Relaxed point defects in Zn2GeO4 (P4122)

Each is one defect in a periodic cell, named by the atoms that it adds and removes. Nearby atoms may have rearranged, and its site needn't be the most stable one. Unless it was free, the lattice is the bulk crystal's, which may come from another functional.

One interstitial Ge atom (Ge17O64Zn32, charge +2), loosely relaxed in r2SCAN:
113
Lattice="5.9345 5.9345 -8.2563 5.9345 -5.9345 -8.2563 -5.9345 5.9345 -8.2563" pbc="T T T"
Zn 4.482 5.908 -22.705
Zn 5.963 4.482 -20.713
O 4.332 5.721 -20.608
O 7.553 3.036 -20.535
Zn 4.433 7.384 -19.582
O 2.853 4.33 -18.731
O 6.203 4.326 -18.654
O 6.111 1.605 -18.6
Ge 7.428 2.926 -18.628
O 2.842 1.618 -18.392
O 8.797 1.594 -18.42
O 2.832 7.515 -18.4
Zn 4.589 4.399 -17.774
O 1.621 2.947 -16.658
O 7.526 2.854 -16.695
O 1.591 8.773 -16.634
O 1.59 0.223 -16.451
O 4.34 0.212 -16.549
O 7.523 0.175 -16.491
O 10.233 0.178 -16.525
Zn 5.947 1.446 -16.518
Ge 2.977 1.458 -16.491
Ge 8.871 1.456 -16.51
O 4.253 6.007 -16.544
O 1.617 6.095 -16.455
Ge 2.978 7.449 -16.509
O 4.275 2.953 -16.344
Ge 0.238 4.533 -16.059
Zn 2.804 4.543 -16.078
Zn 7.41 4.417 -15.478
O 3.094 1.61 -14.6
O 8.959 1.571 -14.587
O 3.097 7.503 -14.613
Zn 4.499 -0.014 -14.458
O -0.201 10.241 -14.5
O -0.231 1.609 -14.411
O 5.752 1.593 -14.444
Ge 4.5 2.944 -14.363
O 5.766 4.316 -14.423
O -0.22 7.497 -14.434
O -0.271 4.299 -14.311
Zn 4.57 5.953 -14.317
O 3.139 4.306 -14.222
Zn 1.48 1.513 -13.429
Zn 7.393 1.493 -13.39
Zn 1.483 7.366 -13.439
O 1.614 -0.198 -12.472
O -1.667 3.042 -12.476
O 4.337 3.049 -12.479
O -1.604 8.995 -12.54
Ge 2.963 -1.491 -12.442
Zn 5.936 -1.458 -12.449
Ge 8.906 -1.487 -12.41
O 4.328 -0.207 -12.381
O 7.542 -0.207 -12.44
O 1.594 5.727 -12.382
Ge 2.948 4.445 -12.338
Zn -0.025 4.486 -12.291
Zn 5.914 4.479 -12.315
O -1.643 5.722 -12.292
O 4.322 5.728 -12.293
O 7.556 -2.885 -12.25
O 1.589 3.061 -12.202
O 7.499 3.061 -12.183
Zn 4.424 1.448 -11.336
Zn -1.501 7.421 -11.337
O 2.839 -1.623 -10.542
Ge 7.4 -2.99 -10.378
O 6.116 -1.616 -10.399
Zn 1.469 0.01 -10.377
Zn 7.356 0.028 -10.424
O -3.109 4.316 -10.422
O 2.832 4.307 -10.444
O 6.11 -4.321 -10.292
O 0.17 1.569 -10.325
O 6.102 1.585 -10.303
Ge 1.453 2.941 -10.299
Ge 7.38 2.961 -10.287
O 0.174 4.307 -10.261
Zn 1.426 5.917 -10.306
O 2.842 1.578 -10.155
O 6.106 4.319 -10.231
Zn 4.337 -1.497 -9.42
Zn -1.498 4.442 -9.275
Zn 4.408 4.432 -9.268
O 1.58 2.825 -8.399
O 4.292 0.169 -8.265
Zn -0.01 1.375 -8.258
Zn 5.878 1.521 -8.256
Zn 5.887 -4.545 -8.229
O 1.583 0.147 -8.24
Ge 2.922 1.454 -8.246
O 4.291 -3.068 -8.057
O -1.587 2.817 -8.119
O 4.292 2.841 -8.09
Zn 1.494 4.426 -7.241
Zn -4.452 4.454 -7.217
O 3.044 1.592 -6.337
O -0.175 1.59 -6.188
Ge -1.461 2.949 -6.202
Ge 4.445 2.952 -6.19
O -0.19 4.313 -6.248
Ge 4.349 -3.034 -6.095
Zn 4.356 0.041 -6.062
O -2.844 4.308 -6.079
O 3.027 -1.628 -5.979
O 3.073 4.313 -6.044
Zn 1.476 1.453 -5.148
O -1.598 3.054 -4.307
Ge 2.924 -1.49 -4.066
O 1.577 -0.194 -4.099
Zn -1.489 1.492 -3.085
Zn 1.412 -0.01 -2.025

One interstitial Ge atom (Ge17O64Zn32, charge +3, atomic moments summing to 0.9 μB), loosely relaxed in r2SCAN:
113
Lattice="5.9345 5.9345 -8.2563 5.9345 -5.9345 -8.2563 -5.9345 5.9345 -8.2563" pbc="T T T"
Zn 4.473 5.923 -22.701
Zn 5.956 4.487 -20.718
O 4.316 5.731 -20.605
O 7.547 3.035 -20.539
Zn 4.443 7.409 -19.606
O 2.824 4.348 -18.729
O 6.19 4.326 -18.659
O 6.094 1.603 -18.598
Ge 7.41 2.918 -18.636
O 8.786 1.591 -18.427
O 2.827 7.491 -18.382
O 2.826 1.67 -18.329
Zn 4.567 4.391 -17.81
O 7.528 2.853 -16.7
O 1.497 3.111 -16.613
O 4.208 6.004 -16.551
O 1.593 8.734 -16.622
O 4.376 0.183 -16.542
O 7.523 0.17 -16.496
O 10.232 0.174 -16.528
Ge 3.032 1.406 -16.467
Zn 5.963 1.445 -16.514
Ge 8.868 1.446 -16.521
Ge 2.998 7.464 -16.505
O 1.607 0.237 -16.442
O 1.486 5.939 -16.417
O 4.243 2.943 -16.343
Ge 0.299 4.519 -16.229
Zn 2.888 4.547 -16.03
Zn 7.414 4.41 -15.477
Zn 1.478 10.38 -15.459
O 3.103 1.604 -14.595
O 8.969 1.586 -14.603
O 3.083 7.475 -14.626
O -0.208 4.325 -14.489
O -0.214 10.251 -14.5
Zn 4.523 -0.027 -14.441
O -0.222 1.618 -14.426
O 5.761 1.585 -14.447
O 5.774 4.31 -14.417
O -0.222 7.517 -14.431
Ge 4.518 2.932 -14.336
Zn 4.583 5.949 -14.273
O 3.164 4.294 -14.187
Zn 1.478 1.508 -13.429
Zn 7.41 1.497 -13.41
Zn 1.473 7.362 -13.433
O 1.612 -0.204 -12.482
O 4.355 3.038 -12.46
O -1.602 3.073 -12.52
O -1.634 8.998 -12.529
Ge 2.958 -1.498 -12.449
Zn 5.922 -1.461 -12.446
Ge 8.894 -1.479 -12.411
O 4.331 -0.22 -12.369
O 7.519 -0.208 -12.449
O 1.603 5.719 -12.387
Ge -2.983 4.449 -12.337
Ge 2.961 4.44 -12.313
Zn 0.007 4.48 -12.339
Zn 5.936 4.468 -12.304
O -1.612 5.725 -12.316
O 4.343 5.717 -12.266
O 7.509 -2.864 -12.223
O 1.596 3.056 -12.209
O 7.537 3.055 -12.184
Zn 4.421 1.434 -11.317
Zn -1.512 7.418 -11.339
O 2.813 -1.628 -10.554
Zn 7.355 0.058 -10.468
Ge 7.383 -2.966 -10.354
Zn 1.456 0.014 -10.388
O -3.087 4.309 -10.427
O 2.832 4.3 -10.433
O 6.115 -4.307 -10.273
O 6.099 -1.572 -10.278
O 0.161 1.57 -10.325
O 6.107 1.598 -10.294
Ge 1.447 2.941 -10.302
Ge 7.391 2.965 -10.289
O 0.178 4.306 -10.282
Zn 1.414 5.916 -10.313
O 6.129 4.324 -10.212
O 2.836 1.574 -10.149
Zn 4.219 -1.486 -9.346
Zn -1.471 4.424 -9.284
Zn 4.41 4.429 -9.269
O 1.567 2.822 -8.401
O 4.297 0.18 -8.259
Zn -0.004 1.364 -8.255
Zn 5.853 1.552 -8.252
Zn 5.886 -4.573 -8.228
O 1.585 0.139 -8.241
Ge 2.911 1.459 -8.24
O 4.295 -3.078 -8.082
O -1.576 2.811 -8.116
O 4.274 2.849 -8.085
Zn 1.492 4.425 -7.249
O 3.032 1.599 -6.33
O -0.18 1.58 -6.187
Ge -1.459 2.945 -6.2
Ge 4.433 2.959 -6.183
O -0.186 4.3 -6.248
Ge 4.371 -3.016 -6.149
Zn 4.374 0.055 -6.089
O -2.842 4.296 -6.084
O 3.058 -1.613 -5.997
O 3.061 4.318 -6.039
Zn 1.469 1.459 -5.137
O -1.596 3.046 -4.304
O 1.6 -0.191 -4.089
Zn -1.489 1.489 -3.071
Zn 1.419 -0.001 -2.027

O in place of one Zn atom (Ge16O65Zn31, charge +2), loosely relaxed in r2SCAN:
112
Lattice="5.9345 5.9345 -8.2563 5.9345 -5.9345 -8.2563 -5.9345 5.9345 -8.2563" pbc="T T T"
O 4.334 5.753 -20.663
Zn 5.899 4.423 -20.62
O 7.55 3.079 -20.477
Zn 4.441 7.423 -19.613
O 2.863 4.339 -18.74
O 6.148 1.607 -18.59
Ge 7.428 2.966 -18.565
O 6.135 4.326 -18.54
O 2.858 1.605 -18.43
O 8.83 1.605 -18.417
O 2.849 7.545 -18.431
Zn 4.44 4.462 -17.543
O 1.586 2.836 -16.672
O 7.594 2.862 -16.654
O 1.593 8.795 -16.672
O 4.344 0.189 -16.575
O 1.584 0.21 -16.475
O 7.58 0.191 -16.464
O 10.321 0.201 -16.49
Zn 5.951 1.433 -16.509
Ge 2.985 1.472 -16.529
Ge 8.924 1.457 -16.532
O 1.591 6.119 -16.488
O 4.322 6.131 -16.545
Ge 2.954 7.407 -16.518
O 4.341 2.871 -16.378
Zn 1.5 4.431 -15.494
Zn 7.33 4.477 -15.531
Zn 1.483 10.379 -15.482
O 3.183 1.555 -14.647
O 9.117 1.608 -14.582
O 3.069 7.545 -14.61
Zn 10.327 -0.094 -14.472
Zn 4.508 0.014 -14.459
Ge 4.465 2.976 -14.455
O -0.209 4.25 -14.482
O 5.728 4.349 -14.468
Zn 4.473 5.945 -14.458
O -0.204 10.271 -14.47
O 5.789 1.629 -14.442
Zn -1.422 5.978 -14.438
O -0.183 7.547 -14.423
O 3.059 -1.598 -14.282
O 3.065 4.319 -14.301
O 0.388 1.311 -14.028
O 1.455 1.258 -13.411
Zn 7.427 1.503 -13.393
Zn 1.495 7.428 -13.428
O -1.623 3.078 -12.596
O 4.32 3.086 -12.547
O -1.606 9.005 -12.539
Ge 3.004 -1.501 -12.385
Ge 8.89 -1.472 -12.384
Zn 5.937 -1.418 -12.395
O 4.312 -0.184 -12.362
O 7.544 -0.177 -12.422
Zn -0.002 4.478 -12.37
Ge 2.957 4.461 -12.396
Zn 5.918 4.505 -12.382
O -1.589 5.732 -12.368
O 4.316 5.747 -12.379
O 1.591 5.756 -12.421
O 1.536 -0.24 -12.343
O 7.538 -2.846 -12.241
O 7.536 3.1 -12.235
O 1.539 3.166 -12.213
Zn 4.422 1.503 -11.371
Zn -1.472 7.421 -11.335
O 2.864 -1.598 -10.477
O -3.078 4.336 -10.474
O 2.865 4.346 -10.47
O 6.128 -4.322 -10.393
O 6.109 1.612 -10.361
Ge 7.416 -2.955 -10.342
O 6.128 -1.603 -10.304
Zn 1.423 0.012 -10.298
Zn 7.365 0.01 -10.325
O 0.175 1.617 -10.349
Ge 1.468 2.973 -10.317
Ge 7.393 2.967 -10.319
O 0.185 4.346 -10.282
O 6.126 4.346 -10.297
Zn 1.451 5.932 -10.322
O 2.846 1.607 -10.172
Zn 4.463 -1.464 -9.312
Zn -1.491 4.437 -9.286
Zn 4.451 4.432 -9.296
Zn 5.94 -4.488 -8.396
O 1.602 2.86 -8.415
O 1.588 0.203 -8.255
O 4.321 0.177 -8.264
Zn 5.926 1.439 -8.275
Zn -0.019 1.463 -8.263
Ge 2.961 1.475 -8.261
O 4.399 -3.098 -8.076
O -1.62 2.864 -8.106
O 4.328 2.855 -8.103
Zn 1.461 4.429 -7.231
O 3.073 1.599 -6.351
Ge 4.268 -2.79 -6.229
O -0.195 1.617 -6.177
Ge -1.482 2.972 -6.207
Ge 4.455 2.954 -6.198
O -0.21 4.349 -6.226
O 2.98 -1.516 -6.046
O 3.052 4.306 -6.04
Zn 1.476 1.503 -5.171
O -1.591 3.077 -4.293
Ge 2.939 -1.44 -4.097
O 1.596 -0.162 -4.136
Zn -1.483 1.483 -3.143
Zn 1.448 0.002 -2.065

O in place of one Zn atom (Ge16O65Zn31, charge -2), loosely relaxed in r2SCAN:
112
Lattice="5.9345 5.9345 -8.2563 5.9345 -5.9345 -8.2563 -5.9345 5.9345 -8.2563" pbc="T T T"
Zn 4.984 5.985 -23.143
Zn 5.912 4.547 -20.625
O 7.543 3.101 -20.486
O 4.339 5.729 -20.539
O 2.834 4.328 -18.732
O 6.104 1.645 -18.622
Ge 7.401 2.991 -18.576
O 6.129 4.364 -18.551
O 2.827 1.581 -18.416
O 8.754 1.631 -18.422
O 2.87 7.545 -18.434
Zn 4.422 4.485 -17.592
O 1.634 2.855 -16.69
O 7.512 2.903 -16.675
O 1.579 8.755 -16.694
O 9.998 0.059 -16.571
O 0.456 0.058 -16.515
O 4.369 0.261 -16.542
O 7.44 0.255 -16.472
Zn 5.927 1.522 -16.509
Ge 8.904 1.488 -16.491
Ge 2.98 1.567 -16.526
O 1.613 6.11 -16.484
O 4.335 6.147 -16.539
Ge 2.962 7.409 -16.527
O 1.988 -0.02 -16.382
O 4.349 2.925 -16.357
Zn 1.457 4.396 -15.504
Zn 1.489 10.193 -15.398
O 8.994 1.637 -14.604
O 3.09 1.658 -14.603
O 3.057 7.566 -14.611
Zn 4.506 0.028 -14.471
Ge -1.467 2.938 -14.458
O -0.198 4.337 -14.473
O 5.739 4.366 -14.471
O 5.736 1.648 -14.397
Ge 4.458 3.004 -14.437
Zn -1.462 5.92 -14.449
Zn 4.477 5.962 -14.445
O -0.208 7.52 -14.42
O -0.156 10.186 -14.392
O 3.097 -1.59 -14.278
O 3.059 4.361 -14.294
O -0.228 1.639 -14.139
Zn 1.523 1.521 -13.41
Zn 7.452 1.49 -13.443
Zn 1.464 7.439 -13.404
O 4.33 -2.839 -12.542
O -1.637 3.142 -12.509
O 4.308 3.1 -12.536
O -1.613 8.997 -12.521
Ge 2.982 -1.456 -12.373
Zn 5.952 -1.432 -12.385
Ge 8.919 -1.434 -12.407
O 1.629 -0.169 -12.408
O 4.344 -0.169 -12.369
O 7.539 -0.164 -12.418
Zn -0.03 4.503 -12.385
Ge 2.944 4.491 -12.38
Zn 5.929 4.522 -12.407
O 1.575 5.768 -12.398
O 4.299 5.77 -12.365
O 7.552 -2.798 -12.255
O 7.539 3.069 -12.25
O -1.622 5.773 -12.344
O 1.596 3.108 -12.22
Zn -1.476 1.509 -11.43
Zn 4.452 1.505 -11.356
Zn -1.53 7.434 -11.333
Zn 4.403 7.445 -11.319
O 2.866 -1.583 -10.472
O -3.131 4.356 -10.466
O 2.837 4.354 -10.479
O 6.131 1.569 -10.356
Ge 7.405 2.949 -10.361
O 6.071 4.244 -10.388
Ge 7.355 -2.994 -10.314
O 6.102 -1.597 -10.287
Zn 1.446 0.027 -10.326
Zn 7.387 -0.025 -10.323
O 0.188 1.633 -10.348
Ge 1.463 3.003 -10.313
O 0.163 4.352 -10.282
Zn 1.415 5.96 -10.283
O 2.86 1.632 -10.165
Zn 4.471 4.435 -9.309
Zn -1.54 4.507 -9.288
Zn 4.449 -1.547 -9.243
O 1.606 2.888 -8.407
O 4.312 0.186 -8.292
Zn 5.923 1.409 -8.259
Zn -0.002 1.477 -8.263
Ge 2.965 1.488 -8.252
O 1.593 0.214 -8.239
O 4.28 -3.077 -8.071
O 4.341 2.849 -8.087
O -1.624 2.888 -8.105
Zn 1.503 -1.468 -7.219
Zn 1.546 4.515 -7.222
O 3.052 1.596 -6.344
O -0.197 1.624 -6.175
Ge -1.466 2.994 -6.193
Ge 4.429 2.96 -6.161
O -0.179 4.351 -6.232
O 3.067 -1.572 -6.031
O 3.093 4.315 -6.034
Zn 1.467 1.524 -5.106
O 1.584 -0.184 -4.172
Ge 2.946 -1.444 -4.122
O 0.217 1.62 -2.354
Zn 1.24 0.011 -1.987

O in place of one Zn atom (Ge16O65Zn31, charge -4), loosely relaxed in r2SCAN:
112
Lattice="5.9345 5.9345 -8.2563 5.9345 -5.9345 -8.2563 -5.9345 5.9345 -8.2563" pbc="T T T"
Zn 4.837 5.947 -22.858
Zn 5.942 4.469 -20.69
O 4.342 5.657 -20.558
O 7.59 3.064 -20.514
O 6.186 1.63 -18.656
O 2.82 4.396 -18.748
Ge 1.508 2.911 -18.557
Ge 7.461 2.976 -18.605
O 6.148 4.323 -18.589
O 3.033 1.804 -18.466
O 2.836 7.528 -18.458
O 8.84 1.623 -18.443
Zn 4.423 4.457 -17.617
O 1.699 2.787 -16.688
O 7.596 2.905 -16.704
O 1.581 8.791 -16.662
O 10.256 0.093 -16.637
Ge 3.107 1.438 -16.63
O 4.316 6.145 -16.571
Ge 2.947 7.429 -16.566
O 7.598 0.207 -16.53
O 4.67 0.303 -16.519
Ge 9.016 1.446 -16.538
Zn 6.089 1.585 -16.462
O 1.595 6.109 -16.479
O 4.42 2.933 -16.363
Zn 1.459 4.349 -15.547
Zn 7.388 4.477 -15.488
O 0.701 0.364 -15.317
O 3.175 1.61 -14.665
O 8.981 1.576 -14.638
O 3.063 7.559 -14.633
Zn 4.583 0.044 -14.481
Ge 4.484 3.006 -14.462
O -0.202 4.291 -14.495
O 5.723 4.393 -14.479
Zn 4.467 5.954 -14.479
O 5.801 1.678 -14.379
O -0.244 7.433 -14.442
O -0.173 10.042 -14.417
O 3.136 -1.58 -14.297
O 3.05 4.345 -14.329
Zn 1.419 1.347 -13.752
O -0.477 1.68 -13.64
Zn 1.454 7.423 -13.463
Zn 7.471 1.546 -13.381
O -1.658 8.958 -12.551
O 4.307 3.123 -12.547
O -1.795 3.247 -12.509
Ge 2.997 -1.454 -12.401
Ge 8.902 -1.466 -12.409
Zn 5.961 -1.444 -12.369
O 1.639 -0.201 -12.422
O 4.372 -0.175 -12.373
O 7.538 -0.167 -12.446
Zn -0.087 4.471 -12.395
Ge 2.898 4.459 -12.433
O 1.54 5.747 -12.443
O -1.653 5.804 -12.406
O 4.246 5.78 -12.388
O 1.587 3.074 -12.282
O 7.526 -2.823 -12.25
O 7.378 3.134 -12.237
Zn 5.89 4.638 -12.249
Zn -1.446 1.541 -11.593
Zn 4.437 1.522 -11.39
Zn -1.441 7.411 -11.376
O -3.086 4.229 -10.559
O 6.161 -4.328 -10.452
O 2.906 -1.602 -10.493
O 2.791 4.339 -10.513
Zn 1.412 0.016 -10.395
O 0.15 1.608 -10.391
Ge 1.408 2.977 -10.389
O 6.142 -1.617 -10.277
Zn 7.379 0.022 -10.345
O 6.094 1.633 -10.34
Ge 7.382 3.048 -10.318
O 0.122 4.335 -10.318
Zn 1.385 5.927 -10.314
O 2.835 1.615 -10.205
O 6.052 4.38 -10.196
Zn 4.319 4.323 -9.314
Zn -1.712 4.624 -9.266
Zn 4.485 -1.587 -9.249
O -3.582 5.759 -8.697
O 1.584 2.871 -8.46
O 1.554 0.199 -8.297
O 4.292 0.156 -8.329
Zn 5.925 1.42 -8.264
Zn -0.043 1.488 -8.321
Ge 2.934 1.451 -8.3
O 4.298 2.794 -8.112
O -1.626 2.907 -8.137
O 4.362 -3.121 -8.04
Zn 1.518 4.481 -7.255
Zn -4.387 4.561 -7.244
O 3.018 1.582 -6.39
Zn 4.449 -0.066 -6.234
O -0.203 1.623 -6.215
Ge 4.413 2.905 -6.177
Ge -1.467 2.991 -6.238
O -0.151 4.331 -6.227
Ge 4.404 -2.99 -6.142
O 3.031 -1.581 -6.093
O 3.078 4.314 -6.063
Zn 1.458 1.532 -5.147
O 1.522 -0.164 -4.308
O -1.577 3.091 -4.314
Ge 2.853 -1.366 -4.113
Zn -1.451 1.514 -3.11
Zn 0.444 0.335 -0.763

O in place of one Zn atom (Ge16O65Zn31, charge +1, atomic moments summing to 2.7 μB), loosely relaxed in r2SCAN:
112
Lattice="5.9345 5.9345 -8.2563 5.9345 -5.9345 -8.2563 -5.9345 5.9345 -8.2563" pbc="T T T"
O 4.361 3.08 -20.785
Zn 5.948 4.448 -20.63
Ge 2.975 4.459 -20.633
O 4.352 5.746 -20.646
O 7.55 3.029 -20.464
O 2.872 4.34 -18.738
O 6.146 1.597 -18.569
Ge 1.494 2.974 -18.585
Ge 7.428 2.955 -18.551
O 6.139 4.318 -18.542
O 2.867 1.612 -18.422
O 8.822 1.586 -18.399
O 2.859 7.54 -18.43
Zn 4.455 4.453 -17.54
O 1.585 2.845 -16.671
O 1.604 8.795 -16.668
O 4.34 0.183 -16.559
O 7.581 2.852 -16.643
O 1.595 0.196 -16.493
O 10.306 0.191 -16.497
Zn 5.94 1.424 -16.488
Ge 2.983 1.474 -16.5
Ge 8.916 1.458 -16.513
O 1.605 6.119 -16.488
O 4.332 6.129 -16.547
Ge 2.969 7.406 -16.514
O 7.571 0.187 -16.447
O 4.353 2.875 -16.38
Zn 1.509 4.43 -15.483
Zn 7.357 4.472 -15.519
O 3.158 1.59 -14.643
O 9.092 1.609 -14.581
O 3.081 7.535 -14.608
Zn 10.328 -0.097 -14.473
Ge 4.451 2.959 -14.453
O -0.204 4.293 -14.483
O 5.737 4.333 -14.467
Zn 4.488 5.932 -14.456
Ge -1.467 8.885 -14.452
O -0.194 10.266 -14.465
Zn 4.457 0.017 -14.439
O -0.073 1.517 -14.391
O 5.776 1.611 -14.42
Zn -1.418 5.963 -14.443
O -0.176 7.541 -14.425
O 3.075 4.34 -14.296
O 1.001 1.532 -13.695
Zn 7.424 1.501 -13.406
Zn 1.5 7.418 -13.429
O -1.608 3.072 -12.581
O 4.331 3.089 -12.536
Ge 2.986 -1.515 -12.364
Zn 5.944 -1.429 -12.392
O 7.557 -0.185 -12.42
Ge -2.975 4.482 -12.362
Zn 0.02 4.481 -12.365
Ge 2.965 4.464 -12.386
Zn 5.926 4.49 -12.388
O -1.578 5.734 -12.357
O 4.331 5.747 -12.365
O 1.605 5.775 -12.404
O 1.588 -0.31 -12.328
O 4.324 -0.207 -12.338
O 7.554 -2.85 -12.238
O 7.549 3.094 -12.233
O 1.57 3.196 -12.184
Zn 4.422 1.5 -11.378
Zn 4.441 7.412 -11.375
Zn -1.473 1.487 -11.345
Zn -1.466 7.419 -11.322
O -3.066 4.327 -10.478
O 2.878 4.359 -10.451
O 6.137 -4.324 -10.398
O 2.887 -1.65 -10.449
O 6.12 1.61 -10.363
O 6.138 -1.606 -10.305
Zn 1.443 0.015 -10.342
Zn 7.372 0.008 -10.321
O 0.186 1.621 -10.337
Ge 1.479 2.98 -10.316
Ge 7.405 2.966 -10.317
O 0.19 4.35 -10.257
O 6.136 4.341 -10.299
Zn 1.454 5.928 -10.309
O 2.862 1.614 -10.168
Zn 4.468 -1.476 -9.298
Zn -1.49 4.442 -9.276
Zn 4.462 4.431 -9.293
Zn 5.939 -4.512 -8.406
O 1.613 2.86 -8.405
O 1.605 0.195 -8.261
O 4.334 0.185 -8.273
Zn 5.942 1.439 -8.272
Zn -0.003 1.453 -8.264
Ge 2.97 1.475 -8.265
O 4.386 -3.098 -8.076
O -1.607 2.86 -8.101
O 4.339 2.855 -8.098
Zn 1.461 4.429 -7.223
Zn -4.438 4.46 -7.214
O 3.085 1.596 -6.346
Ge 4.322 -2.826 -6.217
O -0.187 1.611 -6.174
Ge -1.476 2.969 -6.201
O -0.207 4.348 -6.211
O 3.011 -1.538 -6.043
O -2.864 4.313 -6.019
O 3.062 4.299 -6.03
Zn 1.484 1.494 -5.17
O -1.585 3.068 -4.28
O 1.61 -0.173 -4.144
Zn 1.467 -0.001 -2.063

O in place of one Zn atom (Ge16O65Zn31, charge -1, atomic moments summing to 0.9 μB), loosely relaxed in r2SCAN:
112
Lattice="5.9345 5.9345 -8.2563 5.9345 -5.9345 -8.2563 -5.9345 5.9345 -8.2563" pbc="T T T"
Zn 4.583 5.946 -22.85
Zn 5.924 4.523 -20.638
O 4.33 5.736 -20.608
O 7.542 3.091 -20.499
O 2.848 4.321 -18.739
O 6.094 1.632 -18.626
Ge 7.391 2.98 -18.584
O 6.121 4.358 -18.569
O 2.827 1.554 -18.411
O 8.749 1.616 -18.432
O 2.873 7.564 -18.427
Zn 4.436 4.489 -17.587
O 1.661 2.879 -16.685
O 7.503 2.885 -16.683
O 1.602 8.774 -16.675
O 10.028 0.074 -16.513
O 4.304 0.244 -16.527
O 7.437 0.235 -16.488
O 0.497 0.326 -16.483
Zn 5.925 1.489 -16.511
Ge 8.904 1.479 -16.508
Ge 3.009 1.611 -16.525
O 1.618 6.119 -16.488
O 4.344 6.142 -16.539
Ge 2.976 7.406 -16.524
O 4.374 2.922 -16.357
O 1.81 0.062 -16.269
Zn 1.476 4.413 -15.493
Zn 1.48 10.132 -15.327
O 8.985 1.614 -14.592
O 3.089 1.669 -14.609
O 3.066 7.566 -14.61
Zn 4.508 0.03 -14.453
Ge -1.441 2.921 -14.495
O -0.185 4.321 -14.478
O 5.756 4.363 -14.467
Zn -1.446 5.912 -14.465
O 5.741 1.639 -14.398
Ge 4.478 3.007 -14.426
Zn 4.49 5.957 -14.442
O -0.193 7.528 -14.429
O -0.196 10.225 -14.439
O 3.099 -1.589 -14.281
O 3.08 4.359 -14.29
O -0.228 1.581 -14.249
Zn 1.485 1.507 -13.424
Zn 7.438 1.503 -13.413
Zn 1.477 7.421 -13.406
O 4.332 -2.837 -12.542
O -1.622 3.111 -12.532
O 4.331 3.106 -12.524
O -1.614 8.999 -12.54
Ge 2.982 -1.458 -12.366
Ge 8.904 -1.456 -12.394
Zn 5.948 -1.426 -12.385
O 1.623 -0.18 -12.419
O 4.341 -0.17 -12.363
O 7.538 -0.165 -12.402
Zn -0.02 4.488 -12.391
Ge 2.953 4.486 -12.379
Zn 5.925 4.517 -12.392
O -1.612 5.761 -12.363
O 1.583 5.755 -12.406
O 4.313 5.766 -12.358
O 7.548 -2.812 -12.24
O 1.606 3.094 -12.228
O 7.53 3.096 -12.226
Zn -1.479 1.497 -11.415
Zn 4.452 1.502 -11.352
Zn -1.52 7.427 -11.359
Zn 4.404 7.442 -11.327
O 2.859 -1.594 -10.474
O 2.843 4.341 -10.48
O -3.104 4.374 -10.471
O 0.188 1.617 -10.356
Ge 7.343 -2.981 -10.293
O 6.111 -1.586 -10.284
Zn 1.447 0.016 -10.329
Zn 7.388 0 -10.321
O 6.132 1.617 -10.347
Ge 1.468 2.984 -10.323
Ge 7.413 2.984 -10.33
O 0.17 4.337 -10.289
O 6.131 4.35 -10.296
Zn 1.411 5.947 -10.3
O 2.86 1.617 -10.172
Zn -1.509 4.486 -9.279
Zn 4.446 4.466 -9.288
Zn 4.442 -1.546 -9.249
O 1.609 2.871 -8.416
O 4.324 0.181 -8.296
Zn 5.927 1.41 -8.266
Zn 0.007 1.468 -8.265
Ge 2.972 1.476 -8.263
O 1.6 0.203 -8.241
O 4.263 -3.076 -8.09
O 4.339 2.848 -8.104
O -1.613 2.883 -8.1
Zn 1.514 -1.481 -7.228
Zn 1.519 4.491 -7.248
O 3.063 1.595 -6.353
O -0.191 1.62 -6.175
Ge 4.435 2.949 -6.185
Ge -1.457 2.987 -6.19
O -0.181 4.351 -6.229
O 3.085 -1.595 -6.042
O 3.076 4.318 -6.037
Zn 1.476 1.531 -5.141
O 1.602 -0.188 -4.211
Ge 2.97 -1.466 -4.149
O 0.212 1.616 -2.316
Zn 1.355 0.063 -2.187
